Relaxed surfaces of TiVC (Pnma)

Miller indices refer to the conventional cell with roughly a = 10.1 Å, b = 3.0 Å, c = 4.8 Å. A slab's termination, or an adsorbate's site, needn't be the most stable one. Unless it was free, the lattice is the bulk crystal's, which may come from another functional.

A (101) slab (12 C, 12 Ti and 12 V atoms), relaxed in r2SCAN with the first 12 atoms held:
36
Lattice="3.0204 0 0 0 11.0962 0 0 0 26.7234" pbc="T T F"
Ti 2.265 7.693 11.635
V 2.265 0.259 12.186
V 0.755 5.331 12.411
C 0.755 1.531 12.669
C 0.755 7.247 13.024
Ti 2.265 2.887 13.206
Ti 0.755 9.256 13.517
C 2.265 4.896 13.7
C 2.265 10.612 14.055
V 2.265 6.811 14.313
V 0.755 0.788 14.537
Ti 0.755 4.45 15.088
Ti 2.265 5.754 7.409
V 2.265 9.202 8.015
V 0.755 3.355 8.184
C 0.755 10.481 8.181
C 0.755 5.212 8.714
Ti 2.265 0.723 8.794
C 2.265 2.782 9.329
Ti 0.755 7.192 9.305
C 2.265 8.592 9.827
V 2.265 4.748 10.027
V 0.755 9.903 10.264
Ti 0.755 2.316 10.74
Ti 2.265 9.827 15.984
V 2.265 2.24 16.459
V 0.755 7.395 16.696
C 0.755 3.55 16.897
Ti 2.265 4.951 17.418
C 0.755 9.36 17.395
Ti 0.755 0.324 17.929
C 2.265 6.931 18.009
C 2.265 1.661 18.542
V 2.265 8.787 18.539
V 0.755 2.941 18.709
Ti 0.755 6.388 19.315

A (011) slab (20 C, 20 Ti and 20 V atoms), relaxed in r2SCAN:
60
Lattice="5.6195 0 0 0 10.0334 0 0 0 27.7745" pbc="T T F"
Ti 0.515 2.073 7.583
Ti 3.324 2.944 7.583
C 4.344 1.211 8.09
C 1.534 3.806 8.09
V 2.69 0.418 8.904
V 5.499 4.598 8.904
V 2.553 5.185 9.116
V 5.363 9.865 9.116
C 0.91 6.222 9.447
C 3.72 8.828 9.447
Ti 4.46 2.169 10.047
Ti 1.65 2.848 10.047
Ti 4.717 7.105 10.055
Ti 1.907 7.945 10.055
C 2.711 1.219 10.728
C 5.52 3.798 10.728
V 1.003 0.337 11.388
V 3.813 4.68 11.388
V 0.965 5.358 11.386
V 3.775 9.692 11.386
C 4.884 6.251 12.018
C 2.074 8.799 12.018
Ti 2.842 2.114 12.587
Ti 0.032 2.902 12.587
Ti 3.09 7.115 12.642
Ti 0.28 7.935 12.642
C 1.059 1.223 13.228
C 3.868 3.794 13.228
V 4.982 0.343 13.893
V 2.172 4.674 13.893
V 4.946 5.359 13.881
V 2.136 9.691 13.881
C 3.25 6.24 14.546
C 0.44 8.81 14.546
Ti 1.219 2.098 15.132
Ti 4.028 2.918 15.132
Ti 1.467 7.131 15.188
Ti 4.276 7.919 15.188
C 5.044 1.234 15.757
C 2.234 3.783 15.757
V 3.343 0.342 16.388
V 0.533 4.675 16.388
V 3.305 5.354 16.387
V 0.496 9.696 16.387
C 1.598 6.236 17.046
C 4.408 8.814 17.046
Ti 5.211 2.089 17.719
Ti 2.402 2.928 17.719
Ti 5.468 7.185 17.728
Ti 2.658 7.865 17.728
C 3.398 1.205 18.327
C 0.588 3.811 18.327
V 1.755 0.168 18.658
V 4.565 4.848 18.658
V 1.619 5.435 18.871
V 4.428 9.615 18.871
C 5.584 6.228 19.684
C 2.774 8.822 19.684
Ti 3.794 7.09 20.191
Ti 0.984 7.96 20.191

A (211) slab (20 C, 20 Ti and 20 V atoms), relaxed in r2SCAN:
60
Lattice="5.6195 0 0 -2.3727 11.2525 0 0 0 26.2007" pbc="T T F"
C 1.479 2.598 7.599
Ti 4.432 0.071 8.309
C 0.341 10.251 8.4
V -0.117 2.979 8.549
Ti 0.748 5.746 8.483
Ti 1.685 0.825 8.626
C -0.289 7.497 8.611
V 1.386 8.582 8.737
V 2.562 3.561 8.8
Ti 3.522 6.437 8.831
V -1.311 9.183 8.812
C -0.118 1.335 9.599
C 0.91 4.045 9.774
V 3.783 1.832 10.644
Ti 0.439 10.311 10.597
Ti -0.873 4.599 10.732
V -0.223 7.467 10.744
C -1.311 9.171 10.799
C 3.701 6.377 10.912
Ti 3.235 10.95 10.878
V 0.941 2.399 10.999
V 2.612 8.058 11.011
Ti 1.923 5.294 11.058
C 3.857 0.233 11.928
C 4.881 2.91 11.991
Ti -1.186 9.168 12.864
V 2.172 0.732 12.965
Ti 3.125 3.443 12.992
V 3.764 6.353 12.954
C 2.666 8.05 13.048
V 4.947 1.296 13.236
C 2.08 5.231 13.153
V 0.981 6.928 13.247
Ti 1.62 9.837 13.209
Ti 0.312 4.112 13.336
C -0.135 10.37 14.21
C 3.261 1.795 14.273
Ti 2.822 7.987 15.143
V 2.133 5.223 15.189
V -1.815 10.881 15.202
Ti 1.51 2.33 15.322
C 1.045 6.904 15.289
C 0.437 4.11 15.402
V -0.651 5.814 15.457
Ti -0.001 8.681 15.469
V 3.336 0.196 15.556
Ti 4.307 2.97 15.604
C -1.784 9.235 16.427
C 1.617 0.693 16.602
V 0.436 4.097 17.388
Ti 1.224 6.843 17.369
V 2.183 9.72 17.401
V 3.359 4.698 17.464
Ti -0.187 1.203 17.575
C -0.585 5.783 17.59
Ti 3.997 7.535 17.718
V -0.757 10.302 17.652
C 4.405 3.03 17.8
Ti 2.686 1.957 17.892
C 3.267 10.683 18.602

A (210) slab (16 C, 16 Ti and 16 V atoms), relaxed in r2SCAN:
48
Lattice="4.7388 0 0 0 11.7115 0 0 0 24.0712" pbc="T T F"
Ti 0.542 1.792 7.598
Ti 1.827 7.648 7.598
V 1.203 4.612 7.734
V 1.166 10.468 7.734
C 2.168 2.916 8.038
C 2.736 5.745 8.041
C 0.202 8.771 8.038
C 4.373 11.601 8.041
Ti 2.973 1.156 8.893
V 3.551 4.071 8.902
Ti 4.135 7.011 8.893
V 3.558 9.927 8.902
Ti 0.683 0.05 9.97
V 1.188 2.989 10.002
Ti 1.686 5.905 9.97
V 1.181 8.844 10.002
C 2.656 4.173 10.719
C 4.452 10.029 10.719
C 2.109 1.328 10.78
C 0.26 7.184 10.78
V 3.556 2.53 11.504
Ti 4.024 5.484 11.522
V 3.552 8.386 11.504
Ti 3.085 11.34 11.522
Ti 1.654 4.293 12.549
Ti 0.715 10.149 12.549
V 1.183 1.392 12.567
V 1.186 7.247 12.567
C 2.63 2.594 13.291
C 4.479 8.45 13.291
C 0.286 5.604 13.352
C 2.083 11.46 13.352
V 3.55 0.933 14.069
Ti 4.055 3.872 14.101
V 3.558 6.789 14.069
Ti 3.053 9.728 14.101
Ti 1.765 2.766 15.178
V 1.181 5.706 15.169
Ti 0.604 8.622 15.178
V 1.188 11.562 15.169
C 2.571 1.006 16.033
C 0.366 4.032 16.03
C 4.537 6.862 16.033
C 2.003 9.888 16.03
V 3.573 5.166 16.338
V 3.535 11.021 16.338
Ti 4.196 2.13 16.474
Ti 2.912 7.986 16.474

A (302) slab (24 C, 24 Ti and 24 V atoms), relaxed in r2SCAN:
72
Lattice="3.0204 0 0 0 24.5923 0 0 0 28.3326" pbc="T T F"
Ti 2.265 20.286 7.411
V 0.755 18.328 8.55
C 0.755 20.263 8.835
Ti 0.755 22.348 9.032
C 0.755 14.331 9.195
C 2.265 23.844 9.221
V 2.265 13.052 9.345
Ti 2.265 9.754 9.357
Ti 2.265 15.775 9.495
V 0.755 0.401 9.799
C 2.265 17.895 9.764
V 2.265 19.969 10.174
V 0.755 7.442 10.436
C 0.755 9.357 10.706
Ti 0.755 11.394 11.093
C 0.755 3.489 11.203
Ti 0.755 17.595 11.195
V 2.265 2.154 11.267
C 2.265 12.867 11.256
Ti 2.265 23.203 11.28
V 0.755 14.237 11.356
Ti 2.265 4.888 11.509
C 2.265 7.02 11.638
V 2.265 9.066 12.064
V 0.755 20.993 12.368
C 0.755 22.956 12.746
Ti 0.755 0.436 12.965
Ti 0.755 6.759 13.103
V 2.265 15.884 13.095
C 2.265 1.88 13.221
Ti 2.265 12.477 13.243
C 0.755 17.231 13.24
V 0.755 3.251 13.358
Ti 2.265 18.667 13.395
C 2.265 20.719 13.684
V 2.265 22.688 14.056
V 0.755 10.154 14.277
C 0.755 12.123 14.649
Ti 0.755 14.175 14.937
V 2.265 4.999 14.974
C 0.755 6.369 15.112
C 2.265 15.611 15.093
Ti 0.755 20.365 15.089
Ti 2.265 1.491 15.23
V 0.755 16.957 15.237
Ti 2.265 7.814 15.368
C 2.265 9.886 15.587
V 2.265 11.849 15.965
V 0.755 23.776 16.269
C 0.755 1.229 16.695
Ti 0.755 3.362 16.824
V 2.265 18.605 16.977
C 2.265 4.76 17.129
V 0.755 6.095 17.065
Ti 0.755 9.638 17.053
Ti 2.265 15.247 17.138
C 0.755 19.975 17.076
Ti 2.265 21.448 17.24
C 2.265 23.484 17.627
V 2.265 0.807 17.896
V 0.755 12.873 18.159
V 2.265 7.849 18.534
C 0.755 14.947 18.569
Ti 0.755 17.067 18.838
V 0.755 19.79 18.987
Ti 0.755 23.087 18.976
C 0.755 8.998 19.111
C 2.265 18.511 19.138
Ti 2.265 10.494 19.301
C 2.265 12.579 19.498
V 2.265 14.514 19.783
Ti 0.755 12.556 20.921

A (203) slab (28 C, 28 Ti and 28 V atoms), relaxed in r2SCAN with the first 38 atoms held:
84
Lattice="3.0204 0 0 0 31.5569 0 0 0 27.1846" pbc="T T F"
V 2.265 3.451 11.39
V 2.265 19.234 11.407
C 2.265 7.251 11.65
C 0.755 15.05 11.679
Ti 0.755 1.006 11.838
Ti 2.265 26.674 11.87
C 2.265 12.63 12.029
C 0.755 20.429 12.058
V 0.755 8.445 12.301
V 0.755 24.229 12.318
Ti 0.755 16.974 12.44
Ti 2.265 21.699 12.774
V 2.265 14.444 12.897
V 2.265 30.228 12.913
C 2.265 18.244 13.157
C 0.755 26.043 13.185
Ti 0.755 11.999 13.345
Ti 2.265 6.11 13.377
C 2.265 23.623 13.536
C 0.755 31.422 13.564
V 0.755 3.666 13.825
V 0.755 19.439 13.808
Ti 0.755 27.967 13.947
Ti 2.265 1.136 14.281
V 2.265 9.664 14.42
V 2.265 25.437 14.403
C 0.755 5.48 14.692
C 2.265 29.237 14.664
Ti 2.265 17.104 14.883
Ti 0.755 22.993 14.851
C 2.265 3.059 15.043
C 0.755 10.859 15.071
V 0.755 14.659 15.331
V 0.755 30.432 15.315
Ti 0.755 7.404 15.454
Ti 2.265 12.129 15.788
V 2.265 4.874 15.91
V 2.265 20.658 15.927
Ti 2.265 25.289 7.43
V 0.755 22.905 7.876
V 2.265 28.713 8.505
C 0.755 24.665 8.682
Ti 2.265 4.73 8.894
C 2.265 22.136 8.892
C 0.755 29.95 8.871
V 0.755 2.29 9.393
Ti 0.755 26.539 9.5
Ti 2.265 31.181 9.678
V 2.265 24.012 9.911
V 2.265 8.178 9.98
C 0.755 4.067 10.14
C 2.265 27.84 10.212
Ti 0.755 21.57 10.255
C 0.755 9.405 10.385
Ti 2.265 15.728 10.417
C 2.265 1.588 10.468
V 0.755 29.064 10.831
V 0.755 13.277 10.916
Ti 0.755 5.954 10.96
Ti 2.265 10.647 11.2
Ti 0.755 2.37 16.335
C 2.265 8.661 16.292
C 0.755 16.529 16.255
Ti 2.265 28.174 16.449
C 0.755 21.87 16.537
C 2.265 14.039 16.575
V 0.755 9.874 16.72
V 0.755 25.678 16.845
Ti 0.755 18.506 17.044
Ti 2.265 23.17 17.245
V 2.265 15.823 17.326
V 2.265 0.078 17.444
Ti 0.755 13.393 17.83
C 0.755 27.527 17.785
C 2.265 19.736 17.862
C 0.755 1.324 18.081
C 2.265 25.05 18.087
V 0.755 20.974 18.235
Ti 0.755 29.488 18.568
Ti 2.265 2.547 18.764
V 2.265 26.82 18.852
Ti 0.755 24.355 19.317
C 2.265 30.707 19.378
V 0.755 0.367 19.761

A (201) slab (12 C, 12 Ti and 12 V atoms), relaxed in r2SCAN:
36
Lattice="3.0204 0 0 0 13.8019 0 0 0 25.8793" pbc="T T F"
Ti 2.265 10.643 7.388
Ti 0.755 12.945 8.638
C 2.265 0.658 8.661
V 0.755 8.923 8.842
C 0.755 10.868 8.804
V 0.755 1.859 9.089
C 0.755 5.151 10.091
C 2.265 8.705 10.115
Ti 2.265 6.571 10.244
V 2.265 10.811 10.181
V 2.265 3.826 10.289
Ti 2.265 0.236 10.783
Ti 0.755 8.663 11.58
Ti 0.755 2.303 12.147
C 0.755 0.222 12.269
C 2.265 3.765 12.258
V 0.755 5.143 12.254
V 0.755 12.031 12.261
V 2.265 0.2 13.619
V 2.265 7.088 13.625
C 0.755 8.465 13.621
C 2.265 12.009 13.611
Ti 2.265 9.928 13.732
Ti 2.265 3.567 14.299
Ti 0.755 11.995 15.096
Ti 0.755 5.659 15.635
V 0.755 8.404 15.59
V 0.755 1.42 15.699
C 0.755 3.526 15.764
C 2.265 7.08 15.788
V 2.265 10.372 16.791
V 2.265 3.307 17.038
C 2.265 1.363 17.076
C 0.755 11.573 17.218
Ti 2.265 13.087 17.242
Ti 0.755 1.587 18.491

A (100) slab (8 C, 8 Ti and 8 V atoms), relaxed in r2SCAN:
24
Lattice="3.0204 0 0 0 4.7388 0 0 0 34.1568" pbc="T T F"
Ti 2.265 3.61 7.684
C 0.755 0.135 8.208
V 2.265 1.102 9.196
V 0.755 3.525 9.901
C 2.265 4.607 10.765
Ti 0.755 0.988 11.675
Ti 2.265 3.352 12.414
C 0.755 2.232 13.353
V 2.265 1.234 14.275
V 0.755 3.58 14.855
C 2.265 2.574 15.778
Ti 0.755 1.486 16.746
Ti 2.265 3.856 17.411
C 0.755 0.205 18.379
V 2.265 1.211 19.302
V 0.755 3.603 19.882
C 2.265 4.602 20.803
Ti 0.755 0.982 21.743
Ti 2.265 3.357 22.482
C 0.755 2.238 23.391
V 2.265 1.156 24.256
V 0.755 3.472 24.96
C 2.265 2.505 25.949
Ti 0.755 1.24 26.472

A (411) slab (24 C, 24 Ti and 24 V atoms), relaxed in r2SCAN with the first 26 atoms held:
72
Lattice="5.6195 0 0 0.8741 14.2992 0 0 0 25.6195" pbc="T T F"
Ti 3.232 0.408 10.924
Ti 3.137 8.228 11.121
Ti 0.422 0.836 11.359
C 4.193 12.693 11.51
C 2.132 2.035 11.577
V 3.77 3.229 11.725
V 1.412 10.372 11.732
V 0.975 3.592 12.107
V 4.207 10.748 12.1
C 2.613 4.786 12.255
C 1.427 8.427 12.323
Ti 4.323 5.985 12.473
Ti 2.483 12.893 12.712
Ti 1.513 6.413 12.908
Ti 5.293 13.321 13.146
C 2.569 10.878 13.297
C 0.509 0.22 13.364
V 2.147 1.415 13.513
V 5.408 8.558 13.519
V 4.971 1.777 13.894
V 2.584 8.934 13.887
C 0.99 2.972 14.043
C 5.423 6.613 14.11
Ti 2.7 4.17 14.261
Ti 0.859 11.078 14.499
Ti 5.509 4.598 14.695
Ti 0.723 3.927 7.421
Ti 3.566 4.689 7.874
C 5.386 5.682 7.941
C 0.968 1.943 7.968
V 4.41 13.844 8.347
V 1.373 6.758 8.399
V 4.294 7.21 8.62
C 5.903 8.413 8.585
C 4.507 12.02 8.739
V 1.127 0.182 8.794
Ti 1.917 9.587 8.899
Ti 4.897 2.24 9.201
Ti 4.777 10.05 9.332
C 4.924 0.165 9.633
Ti 1.991 2.699 9.587
C 3.734 3.849 9.763
V 5.414 5.003 9.957
V 3.021 12.195 10.037
V 2.589 5.417 10.338
V 5.809 12.542 10.265
C 4.252 6.593 10.503
C 3.053 10.229 10.508
Ti 5.953 7.812 10.699
Ti 3.663 11.494 14.92
C 0.943 9.077 15.111
C 5.363 12.712 15.117
V 1.407 13.888 15.281
V 3.807 6.764 15.354
V 0.975 7.11 15.583
V 3.328 0.004 15.663
C 5.008 1.157 15.856
Ti 1.131 2.308 16.033
C 3.817 4.842 15.986
Ti 4.839 9.256 16.288
Ti 3.845 2.767 16.418
Ti 2.08 9.719 16.721
V 1.995 4.824 16.825
C 5.109 7.285 16.881
C 3.713 10.893 17.035
V 5.322 12.096 17
V 2.623 12.547 17.221
V 5.205 5.461 17.272
Ti 5.175 0.317 17.746
C 2.154 3.063 17.652
C 4.23 13.624 17.678
Ti 2.399 1.079 18.198

A (102) slab (20 C, 20 Ti and 20 V atoms), relaxed in r2SCAN with the first 24 atoms held:
60
Lattice="3.0204 0 0 0 20.6187 0 0 0 27.6339" pbc="T T F"
C 0.755 8.735 11.693
Ti 0.755 5.261 11.822
Ti 2.265 14.977 11.962
V 2.265 2.705 12.092
V 0.755 12.506 12.23
Ti 0.755 0.234 12.36
Ti 2.265 9.949 12.5
C 2.265 6.476 12.629
C 0.755 14.252 13.228
V 2.265 18.445 13.262
V 0.755 7.619 13.366
C 2.265 11.812 13.401
C 0.755 19.589 13.999
Ti 0.755 16.115 14.128
Ti 2.265 5.212 14.268
V 2.265 13.558 14.398
V 0.755 2.741 14.536
Ti 0.755 11.087 14.666
Ti 2.265 0.185 14.806
C 2.265 17.329 14.935
C 0.755 4.487 15.534
V 2.265 8.68 15.568
C 2.265 2.048 15.707
V 0.755 18.473 15.672
Ti 2.265 13.914 7.433
V 0.755 11.505 7.71
C 0.755 13.205 8.637
C 2.265 10.662 8.671
V 2.265 17.259 8.755
C 0.755 18.466 9.212
Ti 0.755 15.017 9.587
Ti 2.265 4.177 9.695
V 2.265 12.466 9.816
V 0.755 1.698 10.017
Ti 0.755 10.013 9.989
Ti 2.265 19.637 10.104
C 2.265 16.262 10.393
C 0.755 3.42 10.889
C 2.265 0.92 11.037
V 2.265 7.582 11.051
V 0.755 17.437 11.1
C 0.755 9.836 16.266
Ti 0.755 6.407 16.519
V 2.265 3.734 16.625
Ti 2.265 16.136 16.639
V 0.755 13.614 16.85
Ti 0.755 1.239 16.937
Ti 2.265 11.08 17.069
C 2.265 7.593 17.41
V 0.755 8.799 17.883
C 0.755 15.389 17.921
V 2.265 19.507 17.887
C 2.265 12.896 18.041
C 0.755 0.086 18.613
V 2.265 14.606 18.935
Ti 0.755 17.284 18.854
Ti 0.755 12.12 19.221
Ti 2.265 1.268 19.362
C 2.265 18.443 19.752
V 0.755 19.628 20.217

A (502) slab (28 C, 28 Ti and 28 V atoms), relaxed in r2SCAN with the first 36 atoms held:
84
Lattice="3.0204 0 0 0 31.0496 0 0 0 26.9251" pbc="T T F"
V 0.755 6.526 11.319
C 2.265 5.168 11.407
Ti 0.755 3.711 11.478
V 2.265 15.532 11.683
Ti 0.755 27.421 11.836
C 0.755 1.678 11.861
C 2.265 13.535 11.919
Ti 2.265 18.842 11.944
V 0.755 30.73 12.096
Ti 2.265 11.502 12.301
C 0.755 10.045 12.373
V 2.265 8.687 12.461
C 2.265 22.501 12.938
V 0.755 23.858 12.851
Ti 0.755 21.044 13.01
V 2.265 1.815 13.215
Ti 0.755 13.704 13.367
C 0.755 19.011 13.393
C 2.265 30.868 13.45
Ti 2.265 5.125 13.475
V 0.755 17.014 13.628
Ti 2.265 28.835 13.833
C 0.755 27.378 13.905
V 2.265 26.02 13.992
V 0.755 10.142 14.382
Ti 0.755 7.327 14.541
C 2.265 8.784 14.469
V 2.265 19.148 14.746
C 0.755 5.294 14.924
Ti 0.755 31.037 14.899
C 2.265 17.151 14.981
Ti 2.265 22.458 15.006
V 0.755 3.297 15.159
C 0.755 13.661 15.436
Ti 2.265 15.118 15.364
V 2.265 12.303 15.523
Ti 2.265 28.805 7.411
C 2.265 1.712 8.235
Ti 0.755 0.196 8.366
V 0.755 2.949 8.525
C 0.755 29.206 8.783
Ti 2.265 15.023 8.953
V 0.755 27.285 9.083
C 0.755 6.442 9.208
Ti 2.265 7.862 9.379
V 2.265 5.099 9.454
C 2.265 18.996 9.781
Ti 0.755 17.487 9.919
V 0.755 20.238 10.049
V 2.265 29.326 10.162
Ti 0.755 10.145 10.317
C 0.755 15.423 10.299
Ti 2.265 1.489 10.389
C 2.265 27.235 10.375
V 0.755 13.443 10.627
C 0.755 23.704 10.701
Ti 2.265 25.137 10.752
V 2.265 22.39 10.984
V 0.755 27.493 15.859
Ti 0.755 24.745 16.09
C 2.265 26.179 16.142
V 2.265 5.422 16.216
Ti 2.265 8.798 16.55
Ti 0.755 17.339 16.454
C 0.755 22.648 16.467
C 2.265 3.437 16.558
V 0.755 20.558 16.68
V 2.265 29.655 16.796
Ti 2.265 1.362 16.938
C 0.755 30.898 17.064
V 0.755 13.765 17.387
Ti 0.755 11.014 17.695
C 2.265 12.444 17.679
V 2.265 22.6 17.76
Ti 0.755 3.813 17.914
C 0.755 8.867 18.03
C 2.265 20.68 18.058
V 0.755 6.759 18.207
V 2.265 15.893 18.323
Ti 2.265 18.642 18.476
C 0.755 17.13 18.611
V 2.265 8.772 19.26
C 2.265 6.936 19.391
Ti 0.755 21.084 19.43

A (001) slab (12 C, 12 Ti and 12 V atoms), relaxed in r2SCAN:
36
Lattice="3.0204 0 0 0 10.0334 0 0 0 28.8988" pbc="T T F"
V 2.265 5.082 7.389
Ti 0.755 2.628 7.919
C 0.755 6.192 8.001
C 2.265 3.731 8.78
Ti 2.265 7.238 9.04
V 0.755 4.829 9.653
V 0.755 9.961 9.76
Ti 2.265 2.353 10.299
C 2.265 8.844 10.44
C 0.755 1.195 11.236
Ti 0.755 7.721 11.438
V 2.265 0.145 12.065
V 2.265 5.221 12.067
Ti 0.755 2.707 12.645
C 0.755 6.26 12.934
C 2.265 3.848 13.55
Ti 2.265 7.392 13.861
V 0.755 4.881 14.414
V 0.755 9.897 14.485
Ti 2.265 2.375 15.038
C 2.265 8.865 15.349
C 0.755 1.243 15.965
Ti 0.755 7.724 16.254
V 2.265 0.204 16.832
V 2.265 5.162 16.833
Ti 0.755 2.704 17.461
C 0.755 6.211 17.663
C 2.265 3.827 18.458
Ti 2.265 7.369 18.599
V 0.755 4.944 19.139
V 0.755 9.845 19.246
Ti 2.265 2.221 19.859
C 2.265 8.748 20.119
C 0.755 1.176 20.897
Ti 0.755 7.644 20.98
V 2.265 0.065 21.51
